Relaxed structures: amorphous SiO2/HfO2 with an oxide layer of 75% Ga and 25% Ce

Each slab has the added oxide between SiO2 below and HfO2 above. Learned potentials melted, quenched and relaxed it. DFT then relaxed only its middle, for up to 12 steps.

A slab (Ce2Ga6Hf24O109Si24), relaxed in r2SCAN:
165
Lattice="10.5 0 0 0 10.5 0 0 0 29" pbc="T T F"
O 7.487 4.775 5.342
O 4.785 4.361 5.451
O 6.222 2.207 5.614
O 2.153 3.563 5.811
O 9.976 4.324 5.776
O 9.567 6.902 5.807
Si 6.265 3.812 5.9
O 1.538 8.068 6.027
O 0.274 1.742 6.101
Si 8.825 5.439 6.105
O 9.984 9.557 6.196
O 6.051 10.086 6.174
O 8.296 1.01 6.268
Si 0.625 3.317 6.345
Si 3.409 4.463 6.334
O 2.889 5.972 6.356
O 4.306 8.141 6.431
Si 10.488 8.053 6.545
Si 6.728 1.001 6.598
Si 9.77 0.587 6.689
Si 2.859 7.511 6.796
Si 5.507 8.925 7.177
O 6.395 3.799 7.521
O 8.242 5.737 7.591
O 6.797 7.999 7.615
O 0.604 3.731 7.9
O 3.838 4.085 7.868
O 6.477 1.127 8.226
O 0.049 7.833 8.197
O 9.853 0.628 8.296
Si 7.15 6.618 8.409
O 2.609 7.785 8.38
Si 5.287 4.387 8.53
O 4.895 9.647 8.496
O 5.663 5.964 8.596
Si 1.295 8.214 9.191
Si 5.515 0.414 9.319
O 1.348 9.812 9.41
Si 0.314 3.386 9.458
Si 0.234 0.466 9.65
O 4.277 1.376 9.779
O 0.937 1.93 9.807
O 7.732 6.99 9.825
O 5.479 3.675 9.943
O 9.294 3.566 10.028
O 1.073 4.421 10.425
O 1.297 7.435 10.612
O 6.406 0.225 10.708
Si 4.521 2.66 10.748
O 9.899 0.129 10.967
O 3.287 3.536 11.164
Si 7.304 6.485 11.282
O 7.41 4.877 11.395
Si 8.542 3.728 11.468
O 5.761 6.844 11.623
O 7.864 2.291 11.694
Si 1.909 4.076 11.75
Si 6.664 1.262 11.959
O 5.275 2.132 12.085
Si 1.764 7.086 12.117
O 8.467 7.193 12.106
O 3.296 7.577 12.405
O 1.919 5.508 12.497
Ga 10.446 0.145 12.687
O 9.445 4.229 12.761
Si 4.67 6.79 12.83
O 1.591 3.079 12.998
O 1.693 10.346 13.012
O 0.549 7.545 13.087
Si 9.431 7.638 13.301
O 9.146 9.233 13.394
O 6.809 0.719 13.492
O 4.467 5.297 13.47
O 9.595 1.226 13.861
O 5.41 7.507 14.072
Si 9.283 4.789 14.298
O 9.005 6.433 14.375
Ga 2.587 10.459 14.537
Ga 5.549 1.477 14.743
Hf 8.465 0.053 14.92
Ce 2.326 3.698 14.878
O 4.451 10.496 14.861
O 4.668 3.071 14.973
O 8.005 4.029 15.031
O 0.145 4.645 15.189
Ce 5.745 5.146 15.304
O 2.669 8.801 15.413
O 6.966 9.138 15.409
O 2.003 1.5 15.568
Hf 4.959 8.595 15.672
O 9.832 8.71 15.744
O 6.918 1.361 16.046
O 4.149 6.564 16.219
Ga 1.075 8.366 16.269
O 9.415 1.01 16.512
O 6.873 6.755 16.478
Ga 8.225 8.091 16.489
Hf 8.393 2.817 16.853
O 2.292 4.374 16.924
O 1.313 6.761 17.139
Hf 0.819 1.268 17.159
O 10.415 3.094 17.276
O 5.787 4.352 17.431
Hf 0.057 5.139 17.496
O 1.31 9.782 17.522
O 8.589 4.73 17.566
O 5.239 9.254 17.635
O 8.086 9.608 17.69
Hf 3.246 5.986 17.889
Hf 6.495 0.498 18.072
O 9.065 7.147 18.136
Hf 7.121 5.945 18.406
O 7.458 2.24 18.495
O 4.933 1.6 18.6
O 5.058 6.471 18.703
O 1.646 1.717 18.902
O 2.928 7.653 19.045
Hf 5.431 3.369 19.214
O 0.651 4.768 19.364
Hf 5.061 8.343 19.444
Hf 8.617 8.745 19.387
Hf 1.88 9.299 19.394
O 3.517 4.317 19.507
Ga 1.848 3.362 19.581
O 7.003 7.531 19.673
O 6.895 4.629 19.892
O 10.425 9.66 19.878
O 3.634 9.951 19.925
O 6.878 10.04 19.851
O 1.753 3.43 21.511
O 5.256 3.427 21.509
O 8.751 3.429 21.508
O 1.758 8.68 21.515
O 5.251 8.678 21.509
O 8.752 8.678 21.512
O 1.753 0.707 21.707
O 5.251 0.706 21.708
O 8.753 0.705 21.706
O 1.754 5.958 21.706
O 5.254 5.955 21.703
O 8.754 5.957 21.706
Hf 0.003 4.845 21.993
Hf 3.503 4.843 21.992
Hf 7.002 4.843 21.992
Hf 0.003 10.094 21.996
Hf 3.502 10.092 21.997
Hf 7.001 10.093 21.994
Hf 1.753 2.18 23.096
Hf 5.253 2.18 23.096
Hf 8.752 2.181 23.093
Hf 1.755 7.429 23.098
Hf 5.254 7.43 23.094
Hf 8.754 7.43 23.097
O 0.002 1.035 23.52
O 3.501 1.034 23.523
O 7.003 1.035 23.518
O 0 3.477 23.467
O 3.504 3.475 23.468
O 7.003 3.477 23.47
O 0.004 6.284 23.52
O 3.505 6.282 23.518
O 7.004 6.284 23.518
O 0.002 8.726 23.471
O 3.506 8.725 23.474
O 7 8.726 23.468

A slab (Ce2Ga6Hf24O109Si24), relaxed in r2SCAN:
165
Lattice="10.5 0 0 0 10.5 0 0 0 29" pbc="T T F"
O 8.751 1.072 5.339
O 0.899 1.515 5.455
O 9.747 3.645 5.546
O 7.981 8.925 5.616
O 6.188 0.344 5.816
O 9.071 6.394 5.823
O 3.649 1.097 5.87
Si 9.928 2.061 5.926
Si 7.746 10.481 6.056
O 7.373 4.471 6.195
Si 8.949 4.845 6.328
Si 2.13 1.106 6.454
Si 8.864 7.868 6.498
O 10.311 8.581 6.577
Si 5.07 1.144 6.669
O 5.533 2.681 6.835
O 1.906 10.106 7.03
Si 6.373 3.944 7.345
O 9.815 1.931 7.555
O 2.064 2.247 7.587
O 8.029 0.079 7.662
O 5.334 5.141 7.686
Si 0.784 9.171 7.714
O 9.45 4.824 7.885
O 8.181 7.773 7.983
O 4.922 0.519 8.169
O 1.421 7.861 8.399
Si 9.256 0.728 8.494
O 7.304 3.575 8.639
O 10.433 10.126 8.726
O 3.167 4.187 8.836
Si 4.35 5.271 8.955
O 3.718 6.763 9.034
Si 2.384 2.801 9.051
Si 8.466 4.638 9.184
Si 7.871 7.535 9.541
O 7.628 5.937 9.638
Si 2.192 7.148 9.621
Si 4.677 0.769 9.74
O 8.684 1.31 9.858
O 3.374 1.744 9.854
O 1.135 3.131 9.984
O 1.332 5.831 10.113
O 6.524 8.283 10.075
O 6.011 1.402 10.428
O 9.508 4.416 10.422
O 5.084 4.957 10.352
O 9.133 8.015 10.381
O 4.42 9.811 10.435
Si 0.606 4.495 10.671
O 2.249 8.176 10.875
Si 7.538 1.484 10.985
Si 5.294 8.606 11.08
O 4.551 7.246 11.519
O 7.837 2.79 11.834
Si 4.686 5.651 11.751
O 7.816 0.147 11.912
Ga 9.558 8.798 11.908
O 0.491 9.933 11.905
O 3.252 5.074 12.243
Si 1.583 8.782 12.226
O 0.815 4.282 12.319
O 5.772 9.138 12.552
O 0.505 7.613 12.726
O 5.804 5.339 12.822
Si 7.178 9.711 13.057
O 8.264 8.511 13.21
Si 2.208 4.419 13.275
O 8.866 5.619 13.261
Hf 8.975 3.391 13.391
O 2.613 9.132 13.435
O 2.722 2.991 13.847
O 9.438 1.584 13.93
Ce 7.005 6.08 14.328
O 7.348 3.736 14.482
O 1.885 5.382 14.539
Ce 10.4 6.489 14.497
O 6.919 10.457 14.491
O 10.125 4.22 14.931
Si 2.698 9.606 15.012
O 2.305 0.705 15.07
Si 3.023 2.164 15.226
Ga 8.749 0.594 15.26
O 5.94 7.657 15.547
O 4.589 2.237 15.67
Ga 5.882 9.495 15.741
O 4.131 9.62 15.702
O 8.704 6.718 15.794
O 5.634 5.063 15.931
O 1.803 8.532 15.902
O 9.13 9.475 15.909
Hf 6.382 3.179 16.103
O 8.165 1.982 16.302
Ga 0.778 4.196 16.275
O 2.114 2.914 16.416
Ga 5.313 6.575 16.97
Hf 8.409 8.191 17.243
O 0.726 5.768 17.281
O 6.832 9.563 17.289
O 3.599 6.57 17.741
Hf 1.685 7.542 17.669
O 10.364 3.413 17.785
O 7.245 3.957 17.784
O 10.375 0.862 17.985
O 3.302 1.049 18.014
O 6.882 6.755 17.965
O 10.312 8.23 18.007
O 6.504 1.529 18.073
Hf 1.505 2.075 18.315
Hf 8.585 2.341 18.287
O 4.432 3.79 18.434
Ga 4.801 2.067 18.451
O 1.859 8.996 19.072
O 8.411 9.082 19.213
Hf 6.726 10.225 19.248
Hf 7.164 5.274 19.337
O 5.068 9.077 19.282
Hf 10.299 9.898 19.346
O 1.777 3.743 19.412
Hf 10.478 4.938 19.351
Hf 3.442 5.196 19.377
Hf 3.449 10.104 19.5
O 8.787 3.788 19.708
O 8.58 0.984 19.831
O 1.637 6.302 19.755
O 8.863 6.273 19.783
O 1.593 0.893 19.941
O 5.231 5.942 19.928
O 5.033 1.048 19.981
O 3.417 5.031 21.52
O 6.918 5.032 21.517
O 10.425 5.039 21.522
O 3.418 10.283 21.515
O 6.922 10.282 21.516
O 10.417 10.288 21.517
O 3.419 2.309 21.712
O 6.921 2.308 21.711
O 10.42 2.316 21.708
O 3.419 7.558 21.714
O 6.921 7.558 21.712
O 10.421 7.564 21.711
Hf 1.667 1.197 21.998
Hf 5.169 1.196 21.999
Hf 8.671 1.196 22.001
Hf 1.669 6.446 22.006
Hf 5.17 6.445 22.003
Hf 8.672 6.447 22.002
Hf 3.419 3.78 23.103
Hf 6.92 3.78 23.101
Hf 10.421 3.782 23.103
Hf 3.421 9.032 23.1
Hf 6.922 9.031 23.101
Hf 10.421 9.034 23.101
O 1.668 2.632 23.527
O 5.17 2.632 23.526
O 8.672 2.633 23.529
O 1.67 5.075 23.482
O 5.168 5.073 23.475
O 8.667 5.074 23.473
O 1.67 7.886 23.53
O 5.171 7.883 23.526
O 8.672 7.883 23.529
O 1.668 10.326 23.47
O 5.17 10.324 23.472
O 8.668 10.325 23.476

A slab (Ce2Ga6Hf24O109Si24), relaxed in r2SCAN:
165
Lattice="10.5 0 0 0 10.5 0 0 0 30" pbc="T T F"
O 8.5 3.417 5.405
O 6.526 1.433 5.923
Si 7.221 2.867 6.324
O 3.839 0.305 6.492
O 5.876 3.805 6.537
Si 9.366 3.855 6.794
Si 5.399 0.698 6.889
O 9.153 5.465 6.946
O 0.466 3.497 7.014
O 6.089 9.77 7.157
O 1.533 9.385 7.344
Si 2.679 0.043 7.64
O 3.312 3.668 7.637
O 8.234 2.994 7.676
O 7.688 7.738 7.735
Si 4.943 3.433 7.848
O 1.906 1.447 7.872
Si 1.785 3.06 7.939
O 5.182 1.82 8.079
Si 8.811 6.591 8.067
O 10.291 7.312 8.259
Si 6.584 8.789 8.324
Si 1.046 8.331 8.523
O 5.242 8.067 8.947
O 5.672 4.279 9.027
O 2.461 7.602 8.966
O 3.459 9.999 8.986
O 8.081 5.749 9.265
O 1.367 3.552 9.435
O 7.314 9.8 9.373
Si 3.756 8.474 9.518
O 0.505 9.265 9.737
Si 6.917 4.805 9.923
O 7.71 3.618 10.722
Si 1.808 3.628 10.994
Si 7.347 9.402 10.966
O 6.116 5.58 11.087
O 3.86 8.418 11.11
O 8.801 8.7 11.119
O 3.329 3.075 11.226
Si 10.249 9.364 11.156
O 6.311 8.273 11.344
O 10.074 0.402 11.565
O 0.785 2.599 11.673
O 1.584 5.027 11.84
O 7.088 0.18 11.938
O 9.574 4.844 12.145
Si 8.331 3.825 12.206
Si 5.022 8.018 12.353
Si 10.264 1.683 12.479
O 0.467 8.68 12.456
Si 4.088 2.951 12.681
Si 5.98 5.348 12.688
O 5.129 1.71 12.78
O 8.855 2.404 12.777
O 4.727 4.377 13.021
Si 0.404 5.173 12.989
Si 6.012 0.386 13.152
O 7.257 4.484 13.215
O 3.604 7.495 13.215
O 5.063 9.531 13.159
O 5.85 6.83 13.252
Ce 2.709 9.168 13.717
O 2.917 2.704 13.759
O 0.117 6.56 13.767
O 0.521 1.446 13.916
Si 10.264 8.153 13.92
O 0.686 4.062 14.174
O 8.79 8.653 14.283
Si 1.498 2.674 14.462
O 6.715 0.432 14.616
O 3.241 0.256 14.942
O 0.824 8.867 14.903
Ga 7.586 9.482 15.43
O 3.125 8.095 15.833
O 6.446 8.16 16.031
O 1.64 2.389 16.058
O 4.724 2.107 16.526
O 8.074 2.78 16.637
Hf 3.147 0.925 16.728
O 8.426 6.01 16.747
Ga 4.685 8.176 16.716
Ga 1.574 8.523 16.696
O 0.291 7.307 16.907
O 7.935 0.002 17.009
Ce 9.99 2.501 17.049
Hf 6.456 1.676 17.191
O 0.353 4.698 17.178
O 1.362 10.321 17.171
Si 9.931 6.061 17.281
Ga 6.955 6.88 17.389
O 5.114 6.514 17.54
O 4.554 9.907 17.482
O 9.969 1.002 18.747
O 6.093 3.118 18.684
O 7.138 8.259 18.742
O 2.405 8.555 18.749
O 2.873 3.531 18.902
O 6.347 0.6 18.997
O 3.001 0.806 18.971
O 2.932 5.976 18.95
O 9.809 6.097 18.971
O 9.966 8.954 19.048
O 9.776 3.57 19.094
Hf 4.737 4.961 19.088
O 6.808 5.643 19.124
Hf 8.235 10.049 19.082
Hf 1.285 4.866 19.249
Hf 1.175 10.168 19.241
Ga 4.619 10.283 19.38
Ga 8.406 4.954 19.745
Hf 2.939 7.503 20.365
Hf 6.363 2.209 20.496
Hf 2.956 2.292 20.492
O 4.783 6.404 20.535
Hf 6.601 7.389 20.518
Hf 9.989 7.595 20.549
O 8.185 1.099 20.559
Hf 9.884 2.193 20.559
O 1.165 6.395 20.648
O 4.679 8.916 20.65
O 1.168 1.173 20.681
O 4.663 1.161 20.805
O 1.19 3.702 20.922
O 4.719 3.73 20.869
O 8.142 8.958 20.941
O 8.09 3.612 20.972
O 8.338 6.401 20.991
O 1.214 8.943 20.976
O 2.936 2.57 22.603
O 6.433 2.574 22.606
O 9.939 2.578 22.602
O 2.938 7.822 22.594
O 6.438 7.826 22.599
O 9.937 7.827 22.603
O 2.937 5.096 22.791
O 6.439 5.101 22.793
O 9.936 5.105 22.8
O 2.939 10.349 22.797
O 6.44 10.353 22.792
O 9.939 10.354 22.789
Hf 1.184 3.986 23.085
Hf 4.687 3.981 23.084
Hf 8.188 3.988 23.087
Hf 1.188 9.236 23.081
Hf 4.689 9.235 23.081
Hf 8.189 9.237 23.081
Hf 2.938 1.319 24.188
Hf 6.439 1.319 24.187
Hf 9.939 1.321 24.183
Hf 2.939 6.569 24.178
Hf 6.439 6.572 24.182
Hf 9.938 6.575 24.188
O 1.187 0.171 24.61
O 4.691 0.172 24.608
O 8.189 0.171 24.609
O 1.184 2.613 24.559
O 4.684 2.614 24.563
O 8.19 2.613 24.557
O 1.19 5.424 24.611
O 4.688 5.423 24.605
O 8.186 5.425 24.616
O 1.19 7.865 24.554
O 4.687 7.864 24.552
O 8.187 7.866 24.555

A slab (Ce2Ga6Hf24O109Si24), relaxed in r2SCAN:
165
Lattice="10.5 0 0 0 10.5 0 0 0 28" pbc="T T F"
O 1.021 2.878 5.033
O 8.848 3.365 5.013
O 9.662 0.844 5.164
O 3.728 3.622 5.199
O 1.872 5.429 5.22
O 8.555 5.945 5.243
O 8.934 8.699 5.161
O 5.6 1.878 5.501
O 6.349 4.383 5.495
Si 10.038 2.383 5.553
Si 2.183 3.877 5.629
Si 7.954 4.515 5.759
O 3.03 7.819 5.847
Si 5.149 3.364 5.947
Si 8.817 10.15 5.895
Si 9.135 7.288 5.962
O 4.617 9.996 6.016
O 7.244 10.468 6.012
O 0.26 7.228 6.14
Si 1.817 6.752 6.175
Si 5.798 0.552 6.392
Si 4.233 8.568 6.682
O 5.679 7.827 6.877
O 10.024 2.492 7.181
O 2.139 3.711 7.249
O 8.223 7.359 7.321
O 8.171 4.303 7.375
O 9.385 9.998 7.397
O 4.959 3.397 7.575
O 2.187 6.271 7.687
O 5.723 0.973 7.974
Si 6.803 7.678 8.046
Si 9.48 3.697 8.123
O 0.044 4.913 8.225
O 3.749 8.803 8.196
O 1.15 9.013 8.194
Si 1.66 4.864 8.282
Si 5.434 2.403 8.746
Si 10.202 9.527 8.678
Si 2.485 9.323 9.029
O 6.775 8.97 9.096
O 2.584 0.428 9.161
O 6.236 6.673 9.232
O 9.502 8.218 9.311
O 9.38 3.101 9.593
O 6.573 3.114 9.688
O 4.242 2.287 9.799
O 2.135 4.603 9.822
O 10.303 0.011 10.003
Si 6.219 7.965 10.273
Si 3.138 1.308 10.386
O 8.968 5.544 10.475
O 2.454 8.731 10.56
Ga 9.112 7.284 10.769
Si 9.374 4.065 10.907
O 1.988 2.225 11.011
O 4.912 8.369 11.062
Si 1.825 3.824 11.237
Si 6.68 3.401 11.287
O 7.32 7.642 11.426
O 3.786 0.294 11.495
Si 9.931 10.111 11.53
Si 3.619 9.154 11.634
O 0.282 4.059 11.668
O 8.241 3.335 11.795
O 8.382 0.025 11.868
O 10.055 8.469 11.913
O 6.218 4.786 12.077
O 5.896 2.305 12.176
O 2.68 4.216 12.549
O 0.428 0.311 12.593
Ga 6.878 6.358 12.794
O 8.688 6.342 13.212
O 3.488 8.977 13.208
Si 7.732 10.482 13.361
O 6.18 10.007 13.629
Ga 9.851 7.943 13.748
Hf 6.128 3.117 13.982
Si 0.936 0.077 14.136
O 7.842 1.429 14.085
O 5.8 7.038 14.106
O 8.44 9.192 14.133
Hf 4.25 0.046 14.319
O 2.345 0.86 14.357
O 0.905 8.975 14.441
O 4.777 4.476 14.505
Ce 2.576 3.7 14.647
O 0.263 6.556 14.655
O 4.855 1.906 14.898
O 10.46 3.645 14.873
O 7.743 3.836 14.905
Hf 9.144 5.297 14.99
O 10.319 0.693 15.147
Ga 9.2 2.29 15.108
Hf 6.632 8.595 15.361
Ga 4.884 6.034 15.569
O 7.885 6.932 15.632
O 2.969 5.907 15.811
O 4.922 9.92 16.016
Hf 1.413 7.446 16.131
O 2.924 3.207 16.59
O 5.321 7.581 16.588
O 8.762 1.702 16.817
O 10.307 8.386 16.941
O 2.68 8.725 16.875
O 7.821 9.223 16.875
O 9.251 5.41 16.978
Hf 9.819 10.35 17.116
O 5.008 4.946 17.23
Ce 4.937 1.962 17.57
Hf 8.427 7.357 17.556
O 0.997 0.725 17.744
O 1.375 6.129 17.683
Hf 3.085 5.04 17.932
Hf 4.239 8.703 17.926
O 6.402 0.764 18.038
O 6.584 3.334 18.511
Hf 7.997 1.877 18.639
O 1.44 3.728 18.628
Hf 10.383 5.069 18.576
O 6.959 6.67 18.62
Ga 6.149 5.113 18.742
O 3.715 0.254 18.778
O 3.853 6.896 18.862
O 9.115 0.155 18.968
Hf 1.893 1.847 18.977
O 3.808 3.267 19.021
O 9.287 3.407 19.065
O 9.616 6.844 19.093
O 0.252 1.706 20.637
O 0.252 5.201 20.64
O 0.252 8.706 20.638
O 5.504 1.709 20.656
O 5.502 5.207 20.655
O 5.505 8.703 20.654
O 2.976 1.705 20.843
O 8.223 1.702 20.84
O 2.978 5.201 20.846
O 8.223 5.203 20.834
O 2.979 8.706 20.845
O 8.224 8.702 20.831
Hf 4.094 3.453 21.141
Hf 9.341 3.453 21.118
Hf 4.095 6.954 21.139
Hf 9.343 6.952 21.118
Hf 4.093 10.456 21.138
Hf 9.341 10.452 21.117
Hf 1.5 1.702 22.226
Hf 6.759 1.701 22.238
Hf 1.504 5.2 22.228
Hf 6.76 5.202 22.235
Hf 1.504 8.703 22.226
Hf 6.761 8.7 22.233
O 0.209 3.452 22.593
O 5.465 3.457 22.615
O 0.211 6.954 22.593
O 5.464 6.954 22.614
O 7.908 6.953 22.649
O 0.208 10.458 22.592
O 5.464 10.456 22.61
O 2.652 3.45 22.662
O 7.908 3.454 22.651
O 2.65 6.953 22.655
O 7.907 10.447 22.651
O 2.649 10.453 22.659

A slab (Ce2Ga6Hf24O109Si24), relaxed in r2SCAN:
165
Lattice="10.5 0 0 0 10.5 0 0 0 29" pbc="T T F"
O 0.058 4.29 5.243
O 0.013 8.662 5.235
O 8.322 10.027 5.313
O 9.067 2.102 5.351
O 1.52 6.485 5.485
O 8.272 7.332 5.508
O 6.614 1.457 5.632
O 2.605 4.09 5.608
O 2.578 8.879 5.574
O 8.034 4.657 5.705
Si 9.26 3.594 5.912
Si 9.034 8.709 5.884
Si 8.101 0.973 5.987
Si 1.323 4.971 5.982
Si 1.286 8.006 5.963
O 4.821 10.1 5.998
O 4.25 2.17 6.092
O 4.728 7.453 6.129
O 4.949 4.838 6.43
Si 3.943 8.838 6.425
Si 5.319 1.043 6.488
Si 3.852 3.66 6.52
Si 8.076 6.075 6.512
Si 5.199 6.271 7.134
O 6.773 6.34 7.396
O 9.481 3.463 7.529
O 9.126 8.83 7.509
O 8.233 0.871 7.61
O 1.112 4.947 7.61
O 9.29 6.03 7.593
O 1.049 8.034 7.575
O 3.565 8.89 8.004
O 5.707 0.946 8.078
O 3.523 3.583 8.08
Si 10.117 4.784 8.233
Si 10.39 8.672 8.511
O 4.507 6.543 8.582
Si 7.152 0.854 8.829
O 1.491 1.993 8.857
O 0.461 10.078 9.08
Si 3.936 7.903 9.21
Si 2.759 2.93 9.293
O 7.315 9.969 9.644
O 10.055 4.697 9.806
O 9.917 7.823 9.817
Si 0.727 0.95 9.866
O 7.373 1.973 9.999
O 5.077 8.687 9.998
O 3.747 2.015 10.231
O 2.264 4.137 10.233
O 2.765 7.556 10.237
O 9.853 1.55 10.412
Si 6.496 8.99 10.62
O 7.385 7.658 10.723
Si 8.952 7.6 11.103
O 1.674 0.793 11.199
Si 8.508 1.974 11.202
Si 9.769 4.697 11.396
Si 3.057 1.55 11.626
O 8.712 3.517 11.729
Si 2.214 4.357 11.83
O 9.193 6.153 11.771
Si 2.798 7.301 11.849
O 3.062 5.707 12.123
O 6.161 9.611 12.091
O 0.65 4.503 12.215
O 9.181 8.729 12.278
O 1.374 7.742 12.358
O 3.906 0.5 12.474
O 8.207 1.076 12.501
O 2.782 2.94 12.499
O 3.928 8.262 12.499
Si 4.707 9.637 12.857
Ga 0.152 8.413 13.404
Ga 8.513 10.153 13.653
O 10.409 10.051 14.171
O 10.465 2.488 14.302
O 4.945 9.734 14.428
O 8.083 5.057 14.728
O 10.386 7.158 14.697
O 2.475 5.554 14.81
O 7.78 8.536 14.784
O 5.293 6.767 14.866
O 5.355 3.772 15.233
Ga 5.875 8.421 15.23
O 8.101 0.6 15.265
Ce 8.664 2.87 15.31
Ga 6.318 5.378 15.271
Ce 1.073 1.127 15.365
Hf 8.711 6.838 15.838
Hf 3.365 4.293 15.945
Hf 1.341 6.613 16.047
O 2.793 2.43 16.325
Ga 7.945 9.803 16.598
O 10.16 2.068 16.789
O 10.158 5.83 16.858
O 7.179 5.947 16.916
O 1.696 8.284 16.885
O 6.201 9.056 16.947
Ga 5.735 3.261 17.032
O 7.457 2.689 17.105
O 9.064 8.413 17.17
O 1.473 0.411 17.358
O 4.682 4.735 17.417
O 2.114 5.172 17.419
O 5.219 1.685 17.798
O 8.541 0.318 18.219
Hf 3.236 1.567 18.267
O 3.868 10.024 18.316
Hf 0.064 1.222 18.68
O 8.826 4.416 18.66
O 3.481 7.49 18.67
Hf 2.199 9.095 18.692
Hf 0.155 5.032 18.761
Hf 5.329 8.396 18.797
Hf 6.969 1.457 18.88
O 7.274 7.659 18.923
Hf 7.281 5.594 19.018
O 0.709 3.095 19.25
Hf 3.593 5.326 19.17
O 3.488 3.246 19.276
Hf 9.034 8.507 19.293
O 5.407 6.247 19.4
O 0.187 9.702 19.438
O 10.047 6.896 19.549
O 6.087 10.21 19.485
O 6.485 3.503 19.595
O 1.973 0.762 19.655
O 1.761 5.679 20.027
O 7.637 1.151 20.735
O 10.193 1.426 20.846
O 2.596 8.983 20.851
O 10.017 4.739 21.049
O 7.73 5.813 21.072
O 7.902 8.644 21.127
O 4.313 5.027 21.188
O 5.218 8.402 21.269
Hf 0.821 3.196 21.433
Hf 5.805 3.509 21.454
Hf 6.247 10.247 21.536
Hf 1.106 10.351 21.469
O 5.11 1.587 21.609
Hf 0.713 6.458 21.691
O 0.255 8.427 21.805
O 2.134 1.747 21.96
Hf 6.384 6.931 22.216
Hf 8.804 1.432 22.379
O 1.749 4.653 22.439
O 7.438 2.927 22.501
Hf 8.593 4.74 22.596
Hf 3.592 8.567 22.672
Hf 8.977 8.711 22.838
O 6.315 5.003 22.903
O 2.296 6.981 22.898
Hf 3.72 1.338 23.042
O 9.901 3.121 23.022
Hf 3.603 5.24 23.003
O 7.627 10.389 23.045
O 10.125 10.483 22.989
O 9.676 6.4 23.082
O 2.398 10.129 23.202
O 4.911 10.148 23.162
O 4.681 6.953 23.436
O 4.05 3.288 23.517
O 7.443 7.689 23.609
